Relaxed structures from a DFT study of these cases:
- bis(ethylcyclopentadienyl)ruthenium adsorbed on a full inhibitor layer of butylphosphonic acid (bound by BuPO3H2 → PC4H10O3* + ½ H2; 5.4 per nm²) on bare Cu(111)
- the reaction Ru(EtCp)2 → C14H17Ru* + H* (by C-H scission; Ru(EtCp)2 = bis(ethylcyclopentadienyl)ruthenium) at a full inhibitor layer of butylphosphonic acid (bound by BuPO3H2 → PC4H10O3* + ½ H2; 5.4 per nm²) on bare Cu(111)
- the reaction Ru(EtCp)2 → Ru(EtCp)* + EtCp* (Ru(EtCp)2 = bis(ethylcyclopentadienyl)ruthenium) at a full inhibitor layer of butylphosphonic acid (bound by BuPO3H2 → PC4H10O3* + ½ H2; 5.4 per nm²) on bare Cu(111)
- the reaction [C4H9O3P]H* + Ru(EtCp)2 → [C4H9O3P]Ru(EtCp)* + EtCpH (Ru(EtCp)2 = bis(ethylcyclopentadienyl)ruthenium) at a full inhibitor layer of butylphosphonic acid (bound by BuPO3H2 → PC4H10O3* + ½ H2; 5.4 per nm²) on bare Cu(111)
- bis(ethylcyclopentadienyl)ruthenium adsorbed on a full inhibitor layer of butylphosphonic acid (bound by BuPO3H2 → PC4H10O3* + ½ H2; 5.4 per nm²), less one molecule per cell, on bare Cu(111)
- the reaction Ru(EtCp)2 → C14H17Ru* + H* (by C-H scission; Ru(EtCp)2 = bis(ethylcyclopentadienyl)ruthenium) at a full inhibitor layer of butylphosphonic acid (bound by BuPO3H2 → PC4H10O3* + ½ H2; 5.4 per nm²), less one molecule per cell, on bare Cu(111)
- the reaction Ru(EtCp)2 → Ru(EtCp)* + EtCp* (Ru(EtCp)2 = bis(ethylcyclopentadienyl)ruthenium) at a full inhibitor layer of butylphosphonic acid (bound by BuPO3H2 → PC4H10O3* + ½ H2; 5.4 per nm²), less one molecule per cell, on bare Cu(111)
- the reaction [C4H9O3P]H* + Ru(EtCp)2 → [C4H9O3P]Ru(EtCp)* + EtCpH (Ru(EtCp)2 = bis(ethylcyclopentadienyl)ruthenium) at a full inhibitor layer of butylphosphonic acid (bound by BuPO3H2 → PC4H10O3* + ½ H2; 5.4 per nm²), less one molecule per cell, on bare Cu(111)

They can include metastable forms and reference structures, such as a clean host or a free molecule. Learned potentials proposed many of the starting structures, and made any amorphous part.

A slab (C28Cu108H70O21P7), relaxed in r2SCAN+rVV10 with the first 54 atoms held:
234
Lattice="13.0813 0 0 -6.5407 11.3288 0 0 0 27.5" pbc="T T F"
Cu 2.907 0 6
Cu 7.267 0 6
Cu 11.628 0 6
Cu 0.727 1.259 6
Cu 5.087 1.259 6
Cu 9.448 1.259 6
Cu -1.454 2.518 6
Cu 2.907 2.518 6
Cu 7.267 2.518 6
Cu 0.727 3.776 6
Cu 5.087 3.776 6
Cu 9.448 3.776 6
Cu -1.454 5.035 6
Cu 2.907 5.035 6
Cu 7.267 5.035 6
Cu -3.634 6.294 6
Cu 0.727 6.294 6
Cu 5.087 6.294 6
Cu -1.454 7.553 6
Cu 2.907 7.553 6
Cu 7.267 7.553 6
Cu -3.634 8.811 6
Cu 0.727 8.811 6
Cu 5.087 8.811 6
Cu -5.814 10.07 6
Cu -1.453 10.07 6
Cu 2.907 10.07 6
Cu 1.454 0 8.055
Cu 5.814 0 8.055
Cu 10.174 0 8.055
Cu -0.727 1.259 8.055
Cu 3.634 1.259 8.055
Cu 7.994 1.259 8.055
Cu 1.454 2.518 8.055
Cu 5.814 2.518 8.055
Cu 10.174 2.518 8.055
Cu -0.727 3.776 8.055
Cu 3.634 3.776 8.055
Cu 7.994 3.776 8.055
Cu -2.907 5.035 8.055
Cu 1.454 5.035 8.055
Cu 5.814 5.035 8.055
Cu -0.727 6.294 8.055
Cu 3.634 6.294 8.055
Cu 7.994 6.294 8.055
Cu -2.907 7.553 8.055
Cu 1.454 7.553 8.055
Cu 5.814 7.553 8.055
Cu -5.087 8.811 8.055
Cu -0.727 8.811 8.055
Cu 3.634 8.811 8.055
Cu -2.907 10.07 8.055
Cu 1.454 10.07 8.055
Cu 5.814 10.07 8.055
Cu 2.18 1.233 10.088
Cu 10.89 1.271 10.099
Cu -0.029 2.505 10.085
Cu 4.344 2.471 10.118
Cu 6.532 3.74 10.098
Cu 2.189 3.78 10.093
Cu -0.031 5.029 10.077
Cu 4.335 5.017 10.089
Cu 8.707 4.994 10.088
Cu -2.185 6.259 10.103
Cu 2.195 6.282 10.116
Cu 6.529 6.278 10.063
Cu 0.005 7.546 10.065
Cu 8.707 7.529 10.073
Cu 4.35 7.569 10.123
Cu -2.19 8.793 10.066
Cu 2.188 8.815 10.108
Cu 6.54 8.799 10.149
Cu -4.357 10.036 10.112
Cu 0.01 10.076 10.094
Cu 4.354 10.052 10.093
Cu -2.196 11.322 10.139
Cu 2.161 11.323 10.117
Cu 6.545 11.293 10.096
Cu 6.514 1.227 10.179
Cu 8.691 2.511 10.155
Cu 10.88 3.763 10.195
Cu 11.674 0.004 12.039
Cu 0.71 3.802 12.017
Cu 9.461 6.23 12.042
Cu 0.715 1.251 12.052
Cu 9.437 1.27 12.108
Cu 2.851 2.525 12.097
Cu 5.036 3.752 12.065
Cu 7.176 4.978 12.064
Cu 0.722 6.288 12.071
Cu 5.057 6.268 12.057
Cu -1.409 7.536 12.079
Cu 7.27 7.508 12.115
Cu -3.572 8.687 12.097
Cu 0.705 8.77 12.093
Cu -1.44 10.02 12.072
Cu 2.912 10.046 12.129
Cu -1.431 2.51 12.236
Cu 7.203 2.479 12.201
Cu 9.415 3.751 12.248
Cu 2.903 5.049 12.245
Cu -1.435 5.063 12.229
Cu 2.903 7.581 12.15
Cu 5.15 8.766 12.218
Cu -5.785 10.041 12.194
Cu 0.718 11.243 12.225
Cu -3.64 11.258 12.155
Cu 5.007 1.216 12.296
O 7.684 6.045 13.711
O 3.891 11.051 13.673
O -4.578 10.497 13.908
O 2.234 2.507 14.008
O 6.792 2.28 14.111
O 2.508 7.797 14.083
O -3.444 8.237 14.101
O -1.266 5.105 14.19
O 0.955 11.153 14.196
O -1.196 2.55 14.271
O 9.076 4.013 14.273
O 3.054 5.309 14.292
O 5.429 9.145 14.314
O 4.278 1.054 14.358
H 12.229 1.123 14.829
H 1.222 3.476 14.793
P 8.354 5.232 14.838
P -3.86 9.511 14.842
P 4.788 10.455 14.773
P 7.427 1.157 14.923
P 3.333 2.07 14.988
H 9.059 2.541 14.952
P -0.919 3.878 15.005
H 3.774 4.174 15.021
P 3.039 6.685 14.97
H -3.447 6.941 15.01
H 4.904 7.822 14.997
H -2.361 11.054 14.979
O 12.443 0.176 15.124
O 8.882 1.643 15.351
O 0.599 3.924 15.434
O 4.513 7.007 15.442
O 4.145 3.329 15.452
O -2.581 10.173 15.451
H 6.428 4.109 15.604
O 9.356 6.17 15.593
H 7.504 8.293 15.889
H 3.024 9.529 16.013
H 1.822 0.635 16.067
C 7.113 4.829 16.059
H 1.059 6.256 16.14
H 5.676 0.332 16.249
H 6.546 5.756 16.198
C -4.898 9.078 16.239
C 3.851 10.199 16.269
C 2.435 1.468 16.422
H 10.283 3.696 16.406
C 6.555 0.93 16.481
C 2.047 6.601 16.459
H -5.523 9.947 16.463
H 3.413 11.171 16.509
H 1.73 2.283 16.622
C -1.742 3.88 16.599
H 6.198 1.915 16.795
H 1.931 7.628 16.823
H -1.675 4.894 17.006
H -1.08 1.873 17.086
H 2.748 4.683 17.145
H -3.394 7.854 17.211
H 5.174 8.731 17.167
H 8.101 3.337 17.275
H 1.186 10.621 17.26
C 7.647 4.327 17.401
C 4.679 9.668 17.442
H 3.851 0.281 17.537
C 2.615 5.693 17.546
C -4.12 8.626 17.478
C 7.333 0.253 17.607
C -1.197 2.844 17.583
C 3.177 1.123 17.704
H 5.474 10.387 17.68
H 8.443 4.99 17.76
H 3.613 6.045 17.835
H 8.2 0.864 17.887
H -0.195 3.142 17.91
H -3.546 9.469 17.874
H 3.799 1.97 18.017
H 5.732 3.616 18.093
H 7.412 7.288 18.119
H 9.997 2.314 18.448
H 3.003 8.749 18.407
C 6.551 4.248 18.458
H 0.722 5.291 18.474
H -0.911 10.677 18.542
H -4.975 11.264 18.49
H 6.115 5.246 18.596
C 8.03 8.084 18.553
C 3.814 9.437 18.675
C 6.445 0.023 18.827
C 2.193 0.774 18.817
C 10.973 2.674 18.793
C 1.721 5.625 18.777
H 7.335 8.872 18.862
H 1.507 1.614 18.968
H 3.33 10.379 18.956
H 5.97 0.97 19.107
H 1.594 6.632 19.194
H 10.79 3.653 19.252
H 11.754 0.739 19.378
H 2.4 3.679 19.44
H -3.643 6.723 19.481
H 5.048 7.916 19.612
H 7.52 2.732 19.669
C 11.543 1.714 19.827
C 7.075 3.724 19.788
C 2.284 4.69 19.839
C -4.302 7.549 19.765
H 1.059 9.791 19.797
C 4.581 8.874 19.862
C 0.645 10.776 20.024
H -3.003 10.888 20.009
C 2.879 0.424 20.129
H -0.6 2.093 20.24
H 7.849 4.385 20.188
H 3.271 5.027 20.17
H -3.68 8.327 20.216
H 5.376 9.555 20.179
H 8.018 0.093 20.321
H 3.495 1.256 20.482
H 6.282 3.645 20.534
H 8.094 7.183 20.532
H 10.852 1.558 20.658
H 1.637 4.632 20.717
H 3.923 8.713 20.719
H 2.154 0.188 20.911
H -0.016 10.668 20.886

A slab (C28Cu108H70O21P7), relaxed in r2SCAN+rVV10 with the first 54 atoms held:
234
Lattice="13.0813 0 0 -6.5407 11.3288 0 0 0 27.5" pbc="T T F"
Cu 2.907 0 6
Cu 7.267 0 6
Cu 11.628 0 6
Cu 0.727 1.259 6
Cu 5.087 1.259 6
Cu 9.448 1.259 6
Cu -1.454 2.518 6
Cu 2.907 2.518 6
Cu 7.267 2.518 6
Cu 0.727 3.776 6
Cu 5.087 3.776 6
Cu 9.448 3.776 6
Cu -1.454 5.035 6
Cu 2.907 5.035 6
Cu 7.267 5.035 6
Cu -3.634 6.294 6
Cu 0.727 6.294 6
Cu 5.087 6.294 6
Cu -1.454 7.553 6
Cu 2.907 7.553 6
Cu 7.267 7.553 6
Cu -3.634 8.811 6
Cu 0.727 8.811 6
Cu 5.087 8.811 6
Cu -5.814 10.07 6
Cu -1.453 10.07 6
Cu 2.907 10.07 6
Cu 1.454 0 8.055
Cu 5.814 0 8.055
Cu 10.174 0 8.055
Cu -0.727 1.259 8.055
Cu 3.634 1.259 8.055
Cu 7.994 1.259 8.055
Cu 1.454 2.518 8.055
Cu 5.814 2.518 8.055
Cu 10.174 2.518 8.055
Cu -0.727 3.776 8.055
Cu 3.634 3.776 8.055
Cu 7.994 3.776 8.055
Cu -2.907 5.035 8.055
Cu 1.454 5.035 8.055
Cu 5.814 5.035 8.055
Cu -0.727 6.294 8.055
Cu 3.634 6.294 8.055
Cu 7.994 6.294 8.055
Cu -2.907 7.553 8.055
Cu 1.454 7.553 8.055
Cu 5.814 7.553 8.055
Cu -5.087 8.811 8.055
Cu -0.727 8.811 8.055
Cu 3.634 8.811 8.055
Cu -2.907 10.07 8.055
Cu 1.454 10.07 8.055
Cu 5.814 10.07 8.055
Cu 6.539 1.236 10.112
Cu 10.904 1.226 10.095
Cu 2.169 1.259 10.101
Cu -0.002 2.507 10.061
Cu 4.357 2.513 10.079
Cu 8.706 2.491 10.137
Cu 10.879 3.747 10.084
Cu 2.204 3.766 10.127
Cu 6.543 3.767 10.097
Cu 0.009 5.041 10.079
Cu 8.72 4.993 10.096
Cu -2.205 6.284 10.099
Cu 2.18 6.275 10.124
Cu 6.52 6.271 10.108
Cu -0.03 7.537 10.095
Cu 8.698 7.517 10.083
Cu -2.177 8.796 10.089
Cu 2.183 8.794 10.108
Cu 6.511 8.805 10.147
Cu -4.387 10.05 10.081
Cu -0.017 10.07 10.127
Cu 4.366 10.061 10.146
Cu -2.19 11.309 10.078
Cu 2.153 11.302 10.093
Cu 6.531 11.302 10.12
Cu 4.343 5.033 10.156
Cu 4.348 7.541 10.165
Cu -3.664 8.771 12.044
Cu 5.055 1.212 12.058
Cu 9.458 1.229 12.084
Cu 0.745 1.299 12.091
Cu -1.423 2.528 12.083
Cu 0.715 3.777 12.072
Cu 5.1 3.767 12.093
Cu -1.446 4.989 12.059
Cu 7.275 4.989 12.108
Cu 9.449 6.246 12.105
Cu 0.658 6.27 12.121
Cu 7.267 7.558 12.111
Cu 0.682 8.805 12.075
Cu 2.87 10.016 12.119
Cu -1.497 10.051 12.138
Cu -3.658 11.294 12.062
Cu 2.911 2.492 12.166
Cu 7.262 2.47 12.159
Cu 9.505 3.672 12.186
Cu 2.882 5.002 12.225
Cu 5.093 6.266 12.186
Cu -1.506 7.501 12.158
Cu 2.861 7.539 12.181
Cu 5.06 8.811 12.234
Cu -5.777 10.048 12.199
Cu 0.677 11.299 12.21
Cu 5.13 11.322 12.189
O 8.345 5.626 13.72
O 3.312 11.295 13.683
O -0.392 1.032 13.814
O 5.9 2.895 13.813
O 1.307 7.19 13.831
O 3.598 1.933 14.043
O -2.052 10.127 14.041
O 5.448 6.232 14.109
O -2.108 7.582 14.128
O 7.392 0.128 14.193
O 2.633 5.085 14.193
O 4.868 8.726 14.228
O 9.586 3.514 14.282
O -5.475 10.356 14.257
H -0.212 4.854 14.488
H 0.317 8.243 14.746
H 7.346 8.896 14.69
P 8.78 0.09 14.806
H 2.383 1.481 14.812
P 4.778 2.57 14.816
P 8.986 4.804 14.849
P 5.628 7.552 14.835
O 7.183 7.911 14.818
P 0.474 0.305 14.861
P 1.748 6.132 14.943
P -1.77 8.889 14.873
H 3.663 4.435 15.028
H -2.63 6.415 14.968
H 9.31 2.2 15.085
O -0.269 8.803 15.325
O 1.595 1.237 15.405
C 0.221 5.282 15.405
H 2.275 9.153 15.387
H 5.379 0.459 15.632
O 9.101 1.383 15.642
O 4.31 3.839 15.576
O -3.015 5.682 15.556
H 7.27 3.525 15.769
H -0.483 6.041 15.757
C 2.472 10.07 15.947
C 5.341 1.449 16.094
C 7.794 4.416 16.119
H 7.051 5.217 16.126
O 2.394 6.781 16.107
H -3.731 8.668 16.132
H 1.276 3.581 16.227
H 3.543 10.048 16.156
H 5.527 10.362 16.165
H 6.377 1.706 16.334
C 6.05 11.307 16.339
H 11.822 0.756 16.401
H -0.461 3.518 16.418
C -2.718 8.997 16.392
C 0.402 4.195 16.466
C 5.2 7.303 16.577
H -2.794 10.06 16.645
H 4.83 6.279 16.661
H 4.329 7.926 16.789
H 3.452 1.146 17.11
H 0.624 10.286 17.057
C 4.466 1.483 17.35
H -2.084 7.134 17.28
C 1.679 10.084 17.256
H 7.185 6.912 17.418
H 6.722 8.576 17.443
H 9.138 3.382 17.459
C 8.395 4.185 17.505
H -5.421 10.491 17.541
C 6.315 7.557 17.595
C -2.163 8.188 17.562
H 1.719 9.06 17.644
C -6.194 11.267 17.62
H 0.885 0.884 17.723
H 4.366 2.517 17.694
H 8.931 5.084 17.831
H -1.146 8.521 17.794
C 0.531 4.741 17.884
H 1.356 5.458 17.916
H 8.455 0.745 18.071
H -0.378 5.302 18.135
H 6.759 2.959 18.153
H -1.416 10.922 18.161
C 2.212 11.048 18.313
H 3.305 11.043 18.283
C 5.041 0.638 18.479
C 7.32 3.823 18.522
H -4.066 8.012 18.537
H 6.593 4.641 18.588
H 6.065 0.966 18.687
H 1.657 3.066 18.672
C -3.043 8.306 18.8
H 5.489 10.092 18.772
H 11.834 0.496 18.942
H -0.087 2.922 18.895
C 0.748 3.63 18.902
C 6.047 11.032 18.867
H 4.213 5.096 19.024
C 5.841 7.402 18.976
H 3.57 4.722 19.053
H -3.098 9.357 19.106
H 4.788 7.578 19.174
H 3.173 0.418 19.553
C 4.201 0.734 19.744
H -2.519 6.395 19.676
C 1.749 10.675 19.715
H 8.576 2.655 19.842
H 7.61 6.535 19.798
H 0.659 10.639 19.778
C 7.893 3.507 19.896
H 0.844 4.019 19.917
C -2.536 7.453 19.953
H 2.124 9.686 19.993
H 4.163 1.764 20.108
C 6.735 7.114 20.104
H -5.402 10.256 20.064
C -6.192 11.009 20.134
H -1.516 7.735 20.226
H 0.833 0.646 20.296
H 8.457 4.353 20.297
H 4.601 0.109 20.546
H 8.642 0.061 20.462
H 7.106 3.259 20.611
H 7.131 8.044 20.552
H -3.161 7.558 20.843
H 6.219 6.592 20.914
H 6.286 10.784 21.015

A slab (C42Cu108H88O21P7Ru), relaxed in r2SCAN+rVV10 with the first 54 atoms held:
267
Lattice="13.0813 0 0 -6.5407 11.3288 0 0 0 32.5" pbc="T T F"
Cu 2.907 0 6
Cu 7.267 0 6
Cu 11.628 0 6
Cu 0.727 1.259 6
Cu 5.087 1.259 6
Cu 9.448 1.259 6
Cu -1.454 2.518 6
Cu 2.907 2.518 6
Cu 7.267 2.518 6
Cu 0.727 3.776 6
Cu 5.087 3.776 6
Cu 9.448 3.776 6
Cu -1.454 5.035 6
Cu 2.907 5.035 6
Cu 7.267 5.035 6
Cu -3.634 6.294 6
Cu 0.727 6.294 6
Cu 5.087 6.294 6
Cu -1.454 7.553 6
Cu 2.907 7.553 6
Cu 7.267 7.553 6
Cu -3.634 8.811 6
Cu 0.727 8.811 6
Cu 5.087 8.811 6
Cu -5.814 10.07 6
Cu -1.453 10.07 6
Cu 2.907 10.07 6
Cu 1.454 0 8.056
Cu 5.814 0 8.056
Cu 10.174 0 8.056
Cu -0.727 1.259 8.056
Cu 3.634 1.259 8.056
Cu 7.994 1.259 8.056
Cu 1.454 2.518 8.056
Cu 5.814 2.518 8.056
Cu 10.174 2.518 8.056
Cu -0.727 3.776 8.056
Cu 3.634 3.776 8.056
Cu 7.994 3.776 8.056
Cu -2.907 5.035 8.056
Cu 1.454 5.035 8.056
Cu 5.814 5.035 8.056
Cu -0.727 6.294 8.056
Cu 3.634 6.294 8.056
Cu 7.994 6.294 8.056
Cu -2.907 7.553 8.056
Cu 1.454 7.553 8.056
Cu 5.814 7.553 8.056
Cu -5.087 8.811 8.056
Cu -0.727 8.811 8.056
Cu 3.634 8.811 8.056
Cu -2.907 10.07 8.056
Cu 1.454 10.07 8.056
Cu 5.814 10.07 8.056
Cu 6.534 1.239 10.118
Cu 10.913 1.227 10.071
Cu 2.168 1.256 10.105
Cu 0.01 2.506 10.061
Cu 4.357 2.51 10.081
Cu 8.7 2.508 10.126
Cu 2.206 3.764 10.126
Cu 6.534 3.765 10.095
Cu 10.879 3.765 10.073
Cu 0.013 5.049 10.093
Cu 8.715 5.003 10.087
Cu -2.203 6.296 10.101
Cu 6.508 6.268 10.098
Cu -0.02 7.522 10.135
Cu 4.363 7.54 10.132
Cu 8.7 7.522 10.068
Cu -2.164 8.799 10.103
Cu 2.182 8.8 10.089
Cu 6.511 8.811 10.137
Cu -4.386 10.047 10.074
Cu -0.017 10.072 10.13
Cu 4.368 10.064 10.139
Cu -2.184 11.298 10.084
Cu 2.155 11.306 10.082
Cu 6.536 11.306 10.136
Cu 4.332 5.034 10.169
Cu 2.163 6.262 10.155
Cu 9.474 1.266 12.03
Cu -1.428 2.539 12.03
Cu -3.655 8.768 12.039
Cu -3.66 11.277 12.045
Cu 5.039 1.2 12.067
Cu 0.737 1.29 12.132
Cu 0.713 3.785 12.056
Cu 5.087 3.768 12.1
Cu -1.436 5.019 12.054
Cu 7.259 4.993 12.08
Cu 9.448 6.263 12.09
Cu 2.877 7.542 12.109
Cu 7.256 7.545 12.072
Cu 0.715 8.797 12.085
Cu 2.866 10.001 12.102
Cu 11.685 0.008 12.193
Cu 2.906 2.492 12.159
Cu 7.255 2.479 12.163
Cu 9.504 3.71 12.18
Cu 5.071 6.267 12.203
Cu -1.483 7.511 12.19
Cu 5.073 8.806 12.218
Cu -5.771 10.021 12.205
Cu -1.479 10.044 12.191
Cu 0.696 11.306 12.19
Cu 2.858 5.013 12.279
Cu 0.704 6.333 12.299
O 9.994 0.001 13.605
O 8.217 5.729 13.702
O 5.968 2.981 13.844
O -0.225 0.967 13.938
O 3.76 1.802 14.004
O 7.561 0.375 14.132
H 0.009 3.616 14.142
O 5.263 6.229 14.164
O -2.077 7.588 14.16
O 4.775 8.746 14.203
O -1.786 10.118 14.162
O 9.555 3.683 14.287
O 2.467 4.716 14.269
O -5.446 10.168 14.273
O 0.923 6.674 14.471
P 8.949 0.241 14.723
H 2.563 1.26 14.808
P 4.879 2.499 14.813
H -0.997 4.898 14.794
P 8.867 4.936 14.842
H 7.221 8.776 14.811
P 0.618 0.145 14.917
P 5.415 7.548 14.897
H 9.45 2.367 15.03
C -0.142 4.255 15.028
H -2.732 6.546 14.965
P -1.726 8.849 14.979
H 3.58 4.202 15.104
P 1.324 5.333 15.11
O 6.953 7.859 15.129
H 0.192 7.82 15.176
O 1.832 0.98 15.448
H 2.02 9.381 15.429
H 5.689 0.43 15.531
O 9.37 1.5 15.56
O 4.294 3.684 15.638
O -3.202 5.866 15.577
O -0.303 8.608 15.611
H 7.193 3.58 15.714
H -1.238 2.625 15.826
H -3.852 8.634 15.915
C 2.502 10.241 15.899
C 5.527 1.379 16.047
H 3.56 9.995 16
C 7.689 4.469 16.1
H 6.928 5.251 16.138
C -0.497 3.341 16.197
H 6.518 1.744 16.334
C -2.9 8.965 16.342
H 5.729 10.196 16.301
C 6.244 11.151 16.442
H 12.008 0.587 16.525
H 0.379 2.75 16.483
O 1.799 5.394 16.565
H 4.185 6.405 16.581
C 4.736 7.349 16.57
H -3.024 10.024 16.583
H 3.987 8.134 16.714
H 3.639 0.857 16.953
H 7.689 0.09 17.121
H -1.955 4.634 17.083
C 1.869 10.609 17.246
C 4.625 1.212 17.268
H -2.115 7.189 17.308
H 9.082 3.426 17.376
C -1.076 4.067 17.397
C 8.318 4.205 17.466
H 6.451 6.541 17.605
C -2.558 8.15 17.59
H 6.405 8.277 17.593
H 1.291 9.766 17.62
H -5.187 10.356 17.578
H 4.45 2.182 17.741
H -0.351 4.814 17.747
C 5.77 7.393 17.697
C -5.957 11.125 17.697
H 1.123 0.745 17.782
H 8.835 5.106 17.812
H 0.192 8.078 17.776
H -1.013 10.656 17.784
H 9.993 0.563 17.889
H 3.878 4.471 17.901
H 8.59 7.284 17.925
H 1.611 3.206 17.999
H 10.917 2.395 18.238
H 6.854 2.819 18.22
H -1.803 8.685 18.17
C 5.214 0.247 18.289
C 2.912 11.021 18.271
H 3.662 10.226 18.352
C -1.423 3.138 18.546
C 7.298 3.776 18.513
H 6.471 4.496 18.529
C -3.772 7.899 18.474
Ru 1.637 5.755 18.573
H 6.129 0.676 18.711
C 0.575 7.595 18.661
H -4.277 8.85 18.665
C 3.348 4.264 18.825
H 2.651 8.397 18.843
H -0.541 2.594 18.895
C 2.158 3.544 18.873
H 5.783 9.938 18.888
H -3.192 10.755 19.005
C 6.339 10.874 18.979
H 12.126 0.33 19.093
H 4.376 6.577 19.099
C 5.127 7.37 19.074
C 1.88 7.751 19.226
H 4.578 8.305 19.228
H -1.074 6.213 19.276
H -1.841 3.683 19.398
C -2.304 11.249 19.405
C -0.088 6.609 19.455
H 8.16 0.819 19.593
C 2.333 11.323 19.644
H -3.062 6.223 19.659
C -3.409 7.25 19.802
H 3.895 0.83 19.907
H 8.774 2.977 19.883
C 7.92 3.659 19.898
H 4.944 3.447 19.961
H 1.801 10.458 20.05
C 4.053 4.067 20.142
H 6.683 6.269 20.105
C 1.989 3.007 20.214
H 8.284 4.628 20.248
C 6.121 7.2 20.209
H 6.839 8.021 20.221
H -5.177 9.976 20.197
H -1.862 10.588 20.155
C -5.866 10.823 20.224
H 1.286 0.392 20.317
H -2.611 7.807 20.3
H 9.654 0.276 20.356
C 1.99 6.895 20.372
C 0.765 6.193 20.529
H 8.822 7.207 20.483
H 1.111 2.476 20.557
H 7.21 3.281 20.637
H 4.427 4.972 20.631
C 3.062 3.306 20.976
H 2.863 6.787 20.999
H 6.611 10.726 21.13
H 5.625 7.185 21.184
H -0.254 4.489 21.283
C 0.344 5.323 21.664
H 4.627 1.31 22.142
H 1.221 4.885 22.143
H -1.377 6.526 22.223
H 5.449 2.854 22.375
C 3.278 2.992 22.416
C 4.592 2.254 22.687
C -0.473 6.122 22.682
H 2.433 2.405 22.786
H 3.283 3.927 22.995
H 0.105 6.961 23.074
H -0.771 5.491 23.521
H 4.705 2.041 23.751
